Relaxed surfaces of Cr2Te3O9 (P63/m)

Miller indices refer to the conventional cell with roughly a = 9.1 Å, c = 7.5 Å. A slab's termination, or an adsorbate's site, needn't be the most stable one. Unless it was free, the lattice is the bulk crystal's, which may come from another functional.

A (10-11) slab (8 Cr, 36 O and 12 Te atoms), relaxed in r2SCAN:
56
Lattice="9.0701 0 0 4.535 10.8898 0 0 0 24.4809" pbc="T T F"
O 3.53 8.351 7.074
O 4.884 4.946 7.226
O 10.651 10.454 7.303
Cr 4.581 6.8 7.48
O 5.094 2.17 7.801
O 6.151 7.711 7.753
O 8.189 9.539 7.973
Te 6.325 9.58 8.083
Cr 4.579 0.339 8.206
Te 11.431 9.129 8.346
Te 4.144 3.665 8.402
O 2.878 1 9.025
O 12.732 10.297 9.101
O 3.854 6.553 9.173
O 5.383 0.219 9.92
O 5.25 3.958 9.928
O 6.119 9.387 9.967
Te 6.655 1.46 10.587
Te 4.867 6.847 10.757
Cr 4.518 10.104 10.799
Te 2.718 1.022 10.905
O 0.795 1.068 10.887
O 2.913 2.895 11.023
O 3.791 8.338 11.2
O 7.544 0.194 11.732
Cr 4.535 3.701 11.715
O 3.829 5.597 11.77
O 5.456 2.01 11.939
O 8.145 2.771 12.541
O 6.057 4.587 12.748
O 5.237 10.074 12.71
Cr 9.066 1.08 12.765
O 5.275 7.332 13.28
O 1.617 1.886 13.458
O 3.736 3.713 13.593
Te 1.813 3.759 13.575
Cr 4.548 5.567 13.681
Te 4.199 8.823 13.723
Te 6.946 3.321 13.893
O 2.948 6.285 14.513
O 8.351 0.823 14.553
O 8.219 4.562 14.56
O 5.212 9.118 15.307
O 5.404 5.373 15.379
O 1.654 3.782 15.455
Te 9.458 1.116 16.078
Te 6.705 6.542 16.134
Cr 9.022 4.443 16.274
Te 2.741 6.091 16.397
O 9.947 6.132 16.507
O 8.507 2.612 16.679
O 11.985 7.961 16.728
Cr 4.485 8.871 17
O 7.485 5.217 17.177
O 13.253 10.726 17.254
O 5.536 7.319 17.406

A (11-22) slab (16 Cr, 72 O and 24 Te atoms), relaxed in r2SCAN with the first 48 atoms held:
112
Lattice="11.7964 0 0 0 15.7098 0 0 0 27.753" pbc="T T F"
Cr 9.988 10.473 11.389
Cr 4.09 13.092 11.389
O 6.116 13.04 11.459
O 2.164 13 11.615
O 3.517 1.165 11.847
O 3.395 3.98 11.948
O 11.467 11.758 11.914
O 11.398 9.136 11.971
Te 5.18 0.358 12.238
O 7.074 2.71 12.436
O 8.729 5.145 12.417
Te 10.623 7.497 12.616
O 0.612 3.875 12.905
O 4.336 11.807 12.939
O 4.405 14.428 12.882
O 0.49 6.69 13.006
O 1.843 10.564 13.239
O 9.687 10.525 13.395
Cr 11.714 10.473 13.464
Cr 5.816 13.092 13.464
Te 9.459 3.85 13.584
O 7.177 11.73 13.708
Te 3.334 3.492 13.773
O 7.056 14.544 13.809
O 5.261 1.165 13.944
O 5.139 3.98 14.045
Te 8.983 12.217 13.98
Te 2.857 11.859 14.169
Cr 6.501 2.618 14.289
Cr 0.603 5.237 14.289
O 2.63 5.185 14.359
O 10.473 5.145 14.514
O 0.03 9.02 14.747
O 7.98 3.903 14.814
O 11.705 11.835 14.848
O 7.911 1.282 14.871
Te 1.693 8.213 15.137
O 3.587 10.564 15.336
O 5.242 13 15.317
Te 7.137 15.352 15.515
O 0.849 3.952 15.839
O 0.918 6.573 15.782
O 8.921 11.73 15.805
O 8.8 14.544 15.906
O 10.153 2.71 16.138
O 6.2 2.67 16.294
Cr 8.227 2.618 16.364
Cr 2.329 5.237 16.364
O 11.269 12.181 7.166
O 8.767 10.858 7.338
O 5.143 10.894 7.387
O 2.559 11.91 7.644
Cr 6.946 10.511 7.814
Cr 1.082 13.004 7.762
O 2.109 14.593 7.981
Te 4.317 12.395 8.186
Te 9.848 11.989 8.394
O 7.238 8.9 8.634
O 3.246 1.266 9.089
O 6.929 11.785 9.168
Te 8.86 8.163 9.321
O 10.525 10.61 9.509
O 0.483 12.927 9.522
Te 2.359 15.455 9.662
O 8.065 6.543 9.774
O 4.082 11.755 9.954
O 7.924 3.859 10.094
O 3.959 14.499 10.089
O 5.295 2.732 10.29
O 1.453 2.795 10.404
Cr 3.379 2.552 10.559
Cr 9.222 5.202 10.584
O 10.689 3.941 10.731
Te 1.19 11.658 10.751
O 10.495 6.725 10.902
O 8.708 9.081 10.984
Te 6.861 11.334 11.02
Te 0.694 4.368 11.069
Te 6.405 3.969 11.171
O 8.648 11.872 11.238
O 3.669 3.838 16.515
Te 5.912 11.741 16.582
Te 5.455 4.376 16.733
Te 11.622 11.342 16.684
O 3.608 6.629 16.769
O 1.821 8.985 16.851
Te 11.127 4.052 17.002
O 1.628 11.769 17.022
Cr 3.094 10.508 17.169
Cr 8.938 13.158 17.194
O 10.864 12.914 17.349
O 7.021 12.978 17.463
O 8.357 1.211 17.664
O 4.392 11.85 17.66
O 8.235 3.955 17.799
O 4.251 9.167 17.979
Te 9.957 0.255 18.091
O 0.037 2.782 18.231
O 1.791 5.099 18.244
Te 3.456 7.547 18.432
O 5.388 3.925 18.585
O 9.071 14.444 18.664
O 5.078 6.81 19.119
Te 2.468 3.721 19.359
Te 7.999 3.315 19.567
O 10.207 1.117 19.772
Cr 5.37 5.199 19.939
Cr 11.234 2.706 19.991
O 9.758 3.8 20.109
O 7.173 4.815 20.366
O 3.549 4.851 20.415
O 1.048 3.527 20.587

A (10-10) slab (8 Cr, 36 O and 12 Te atoms), relaxed in r2SCAN:
56
Lattice="7.5425 0 0 0 9.0701 0 0 0 29.2741" pbc="T T F"
Te 5.762 5.401 7.79
O 4.312 4.253 7.91
O 6.957 4 8.075
O 1.771 5.647 8.451
Cr 3.123 4.719 9.365
O 4.237 6.369 9.443
O 1.916 3.13 9.462
Cr 0.605 4.621 9.491
O 6.726 6.076 9.544
Te 5.698 2.553 10.311
Te 1.877 7.256 10.553
O 0.575 0.925 10.666
O 3.296 1.056 10.67
O 4.448 3.905 10.703
O 5.683 8.362 10.736
O 7.162 3.581 10.877
O 1.907 5.374 10.901
Te 5.374 6.487 10.967
Te 1.864 2.212 11.153
O 3.411 7.457 11.769
O 0.585 7.531 11.924
Cr 4.325 0.127 12.002
Cr 7.042 0.068 12.021
O 5.665 1.592 11.997
O 5.66 8.401 13.33
O 0.505 0.772 13.52
O 3.228 0.757 13.468
Te 1.877 8.788 14.274
Te 5.648 0.282 15
O 4.276 8.298 15.754
O 6.999 8.313 15.806
O 1.888 0.669 15.944
O 1.894 7.478 17.277
Cr 0.554 8.943 17.272
Cr 3.27 9.002 17.254
O 4.356 1.539 17.351
O 7.182 1.613 17.505
Te 5.635 6.858 18.121
Te 1.603 2.584 18.307
O 5.679 3.697 18.374
O 3.39 5.489 18.397
O 1.912 0.708 18.538
O 0.676 5.165 18.571
O 7.067 8.014 18.605
O 4.346 8.145 18.608
Te 5.648 1.814 18.721
Te 1.926 6.517 18.964
O 2.955 2.994 19.73
O 0.465 2.702 19.831
Cr 4.376 4.449 19.783
O 5.688 5.94 19.812
Cr 6.894 4.351 19.909
O 5.542 3.424 20.823
O 3.186 5.07 21.199
O 0.541 4.817 21.364
Te 1.991 3.669 21.484

A (10-12) slab (16 Cr, 72 O and 24 Te atoms), relaxed in r2SCAN:
112
Lattice="9.0701 0 0 0 17.4266 0 0 0 29.9784" pbc="T T F"
O 4.496 1.1 7.254
O 4.712 3.83 7.553
Cr 4.477 16.767 7.597
O 2.935 16.231 8.284
Cr 4.598 5.51 8.43
O 5.916 16.059 8.356
Te 3.9 2.431 8.514
O 3.554 7.082 8.56
O 6.168 6.288 8.94
O 1.596 8.968 9.404
O 5.211 2.044 9.815
O 8.208 7.898 9.754
O 3.918 4.621 9.932
Te 6.348 7.935 9.893
Te 6.894 16.836 9.857
Te 2.381 7.405 10.018
O 0.779 16.424 9.994
Te 2.6 16.187 10.204
O 2.955 0.615 10.483
Cr 0.077 9.402 10.533
O 7.478 15.219 10.538
O 0.717 11.203 10.828
O 5.394 16.938 11.015
O 3.682 8.291 11.083
O 0.841 13.984 11.224
Cr 4.536 1.172 11.435
O 7.448 9.775 11.504
Te 4.879 4.479 11.602
O 6.124 7.1 11.59
Cr 9.045 15.677 11.62
Te 8.851 12.544 11.746
O 8.112 0.004 11.991
O 3.83 2.957 12.124
O 0.89 8.689 12.086
O 3.759 5.76 12.374
Cr 4.529 7.53 12.623
O 1.639 16.328 12.562
O 6.039 1.676 12.738
Te 2.12 9.712 13.118
O 3.719 0.593 13.239
Te 1.793 0.637 13.276
Te 7.269 9.208 13.298
O 5.349 9.258 13.271
O 8.293 14.992 13.333
O 0.735 12.306 13.384
Te 6.939 0.127 13.461
O 3.025 8.163 13.808
Cr 4.525 2.316 13.918
O 7.444 10.945 14
O 5.226 4.121 14.134
O 5.257 6.889 14.419
O 8.183 1.108 14.488
O 0.907 9.787 14.565
Te 0.287 14.715 14.85
O 2.895 2.681 14.926
Cr 9.06 11.46 14.931
O 1.625 0.03 15.057
Te 4.242 5.426 15.136
Cr 4.545 8.679 15.052
O 3.629 10.352 15.416
O 5.409 1.602 15.498
O 8.345 13.249 15.565
O 8.368 16.016 15.853
O 6.162 9.193 15.982
Cr 9.067 0.395 16.068
O 1.511 11.976 16.175
Te 6.652 2.582 16.527
O 3.799 7.835 16.599
O 0.801 2.12 16.747
Te 2.727 2.077 16.709
O 5.304 5.147 16.654
Te 6.337 10.929 16.686
O 8.257 10.88 16.712
Te 2.417 10.427 16.864
O 7.553 1.033 17.25
O 2.884 3.815 17.419
Cr 0.006 12.609 17.36
O 0.773 14.381 17.606
O 3.646 11.449 17.896
O 0.695 17.182 17.861
O 5.476 2.706 17.996
Te 4.751 7.594 18.239
Cr 4.547 4.462 18.365
O 7.481 13.038 18.394
Te 8.721 15.657 18.382
O 6.158 10.362 18.48
Cr 9.057 1.539 18.551
O 3.685 6.157 18.758
O 0.853 11.851 18.902
O 8.193 3.196 18.975
O 3.817 8.936 19.156
O 1.568 2.106 19.497
O 6.112 4.914 19.453
Cr 4.458 10.736 19.45
Te 1.916 3.963 19.769
O 3.735 3.723 19.989
Te 2.155 12.736 19.966
Te 6.689 3.292 20.129
Te 7.257 12.202 20.091
O 0.615 15.513 20.051
O 8.392 0.664 20.174
O 5.397 12.241 20.23
O 2.939 11.173 20.579
O 7.438 13.848 21.044
O 0.985 13.056 21.426
Te 0.643 0.276 21.465
O 7.661 4.059 21.639
Cr 9.008 14.626 21.556
O 1.577 3.927 21.687
Cr 0.047 3.364 22.378
O 8.905 16.306 22.432
O 0.053 1.604 22.728
